Relaxed structures from a DFT study of these cases:
- the reaction benzaldehyde → C7H6O* (in which the surface's Si-N bond parts) on amorphous Si3N4 with 4.3 NH2 and 4.3 NH per nm²
- the reaction NH2* + benzaldehyde → N=C7H6* + H2O on amorphous Si3N4 with 4.3 NH2 and 4.3 NH per nm²
- the reaction N-H* + benzaldehyde → N-(benzaldehyde·H)* on amorphous Si3N4 with 4.3 NH2 and 4.3 NH per nm²
- benzaldehyde adsorbed on amorphous Si3N4 with 4.3 NH2 and 4.3 NH per nm²

They can include metastable forms and reference structures, such as a clean host or a free molecule. Learned potentials proposed many of the starting structures, and made any amorphous part.

A slab (H28N46Si31), relaxed in r2SCAN+rVV10 with the first 39 atoms held:
105
Lattice="10.7284 0 0 0.5929 10.8538 0 0 0 30" pbc="T T F"
H 2.188 4.547 6
H 5.754 2.33 6.18
H 10.494 4.26 6.169
H 3.997 7.335 6.398
H 6.981 8.052 6.418
H 3.483 2.948 6.589
H 6.258 10.457 6.727
H 5.228 4.858 6.786
Si 1.007 4.578 6.898
H 1.956 8.568 7.009
H 10.335 1.802 7.178
N 3.734 6.919 7.282
Si 5.192 1.868 7.478
N 3.711 2.662 7.536
N 8.811 6.255 7.483
H 2.967 10.382 7.474
N 5.474 0.144 7.553
H 8.732 0.884 7.606
H 11.187 8.916 7.608
N 0.959 6.191 7.706
Si 7.428 7.49 7.714
N 8.138 0.096 7.828
Si 4.791 5.75 7.882
Si 2.231 7.385 7.867
N 10.335 8.554 8.019
N 1.193 3.546 8.276
Si 10.277 6.88 8.401
N 3.258 10.443 8.433
Si 10.619 2.415 8.501
N 6.178 6.616 8.522
Si 6.696 0.455 8.708
N 6.376 2.136 8.84
Si 2.89 3.427 8.774
Si 9.291 9.658 8.783
Si 8.696 4.95 8.914
N 7.897 8.588 8.904
N 9.094 3.269 8.985
N 3.942 4.813 9.137
N 2.371 7.853 9.543
Si 2.255 0.796 9.612
N 0.534 1.143 9.567
Si 3.473 9.262 9.639
Si 7.492 3.033 9.843
N 9.797 5.968 9.789
N 7.276 4.75 9.899
N 3.076 2.261 9.994
N 4.974 8.641 9.992
Si 6.623 8.929 10.009
Si 6.405 6.203 10.218
N 7.101 10.532 10.34
N 9.648 10.518 10.304
Si 3.915 5.084 10.821
N 3.395 10.565 10.811
Si 10.522 0.264 10.9
Si 1.999 7.075 11.111
N 6.943 7.638 11.144
N 4.994 6.276 11.227
N 2.299 5.344 11.275
Si 10.056 5.749 11.45
N 7.771 2.463 11.466
Si 8.432 10.296 11.488
Si 3.641 2.438 11.621
N 4.634 3.78 11.61
Si 4.777 7.948 11.632
N 0.956 9.678 11.617
N 10.53 4.109 11.814
N 0.411 7.046 11.757
N 3.075 8.022 12.14
N 4.719 1.245 12.226
N 10.45 1.351 12.277
Si 9.423 2.785 12.27
N 8.963 8.821 12.317
Si 4.324 10.701 12.279
Si 1.464 4.26 12.395
Si 10.637 8.555 12.412
Si 6.426 1.742 12.528
H 5.022 4.057 12.503
N 8.758 6.04 12.526
N 2.209 2.685 12.575
Si 7.895 7.488 12.563
N 5.221 9.285 12.694
H 6.185 9.575 12.833
N 7.271 0.283 12.857
Si 2.132 9.356 12.851
H 8.513 5.269 13.141
Si 1.243 1.4 13.23
N 2.906 10.833 13.328
H 8.157 10.84 13.774
N 6.224 2.735 13.907
N 8.987 3.26 13.882
N 0.843 8.795 13.876
N 1.601 4.971 13.954
N 6.972 7.411 13.999
H 6.787 3.55 14.086
H 1.307 5.93 14.063
H 6.215 8.034 14.23
H 8.446 2.597 14.424
H 5.323 2.76 14.356
H 9.824 3.481 14.412
H 0.94 8.134 14.632
H 1.339 4.405 14.748
N 0.759 1.854 14.829
H 7.401 7.008 14.818
H 10.69 1.336 15.176
H 1.51 1.748 15.501

A slab (C7H34N46OSi31), relaxed in r2SCAN+rVV10 with the first 39 atoms held:
119
Lattice="10.7284 0 0 0.5929 10.8538 0 0 0 30" pbc="T T F"
H 2.188 4.547 6
H 5.754 2.33 6.18
H 10.494 4.26 6.169
H 3.997 7.335 6.398
H 6.981 8.052 6.418
H 3.483 2.948 6.589
H 6.258 10.457 6.727
H 5.228 4.858 6.786
Si 1.007 4.578 6.898
H 1.956 8.568 7.009
H 10.335 1.802 7.178
N 3.734 6.919 7.282
Si 5.192 1.868 7.478
N 3.711 2.662 7.536
N 8.811 6.255 7.483
H 2.967 10.382 7.474
N 5.474 0.144 7.553
H 8.732 0.884 7.606
H 11.187 8.916 7.608
N 0.959 6.191 7.706
Si 7.428 7.49 7.714
N 8.138 0.096 7.828
Si 4.791 5.75 7.882
Si 2.231 7.385 7.867
N 10.335 8.554 8.019
N 1.193 3.546 8.275
Si 10.277 6.88 8.401
N 3.258 10.443 8.433
Si 10.619 2.415 8.501
N 6.178 6.616 8.522
Si 6.696 0.455 8.708
N 6.376 2.136 8.839
Si 2.89 3.427 8.774
Si 9.291 9.658 8.783
Si 8.696 4.95 8.914
N 7.897 8.588 8.904
N 9.094 3.269 8.985
N 3.942 4.813 9.137
N 2.371 7.853 9.543
Si 2.256 0.794 9.609
N 0.534 1.14 9.558
Si 3.51 9.253 9.655
Si 7.495 3.034 9.833
N 9.806 5.96 9.791
N 7.274 4.743 9.887
N 3.064 2.266 9.999
N 4.98 8.624 10.109
Si 6.627 8.908 10.056
Si 6.416 6.202 10.203
N 7.1 10.531 10.344
N 9.638 10.528 10.318
Si 3.916 5.111 10.804
N 3.413 10.573 10.81
Si 10.516 0.285 10.896
Si 1.971 7.104 11.105
N 7.065 7.568 11.095
N 5.009 6.282 11.188
N 2.3 5.378 11.279
N 7.79 2.48 11.461
Si 10.056 5.761 11.452
Si 8.413 10.355 11.509
Si 3.649 2.465 11.615
N 4.62 3.809 11.591
N 0.949 9.706 11.617
N 11.111 7.084 11.764
Si 4.735 7.891 11.819
N 10.547 4.138 11.86
N 4.744 1.298 12.23
N 3.012 8.037 12.158
Si 4.382 10.737 12.24
N 10.484 1.38 12.266
Si 9.439 2.793 12.279
Si 1.487 4.288 12.4
Si 10.63 8.602 12.436
N 8.946 8.885 12.399
Si 6.451 1.795 12.537
H 5.097 4.012 12.464
N 8.757 6.031 12.537
Si 7.951 7.51 12.519
N 2.231 2.721 12.593
N 5.312 9.357 12.61
Si 2.134 9.405 12.835
N 7.39 0.414 12.901
Si 1.272 1.422 13.224
N 2.357 0.006 13.315
H 8.66 5.346 13.279
H 6.393 5.634 13.469
H 5.727 9.316 13.529
H 4.168 6.211 13.683
N 4.856 6.963 13.741
H 7.864 10.694 13.723
N 6.178 2.895 13.826
N 9.006 3.207 13.917
O 7.086 7.526 13.948
N 0.848 8.86 13.888
N 1.683 5.031 13.962
H 1.271 5.953 14.047
C 6.176 6.472 14.149
H 6.926 3.424 14.248
H 8.575 2.434 14.415
H 5.397 2.733 14.442
H 9.852 3.432 14.434
H 4.502 7.622 14.432
H 0.947 8.205 14.649
H 1.394 4.451 14.742
N 0.787 1.852 14.835
H 10.734 1.299 15.169
H 1.545 1.728 15.495
H 4.282 5.04 15.503
C 6.235 5.961 15.569
H 8.19 6.747 15.932
C 5.178 5.214 16.092
C 7.375 6.164 16.342
C 5.264 4.682 17.372
C 7.456 5.632 17.623
H 4.436 4.106 17.77
C 6.403 4.889 18.141
H 8.346 5.801 18.219
H 6.468 4.475 19.14
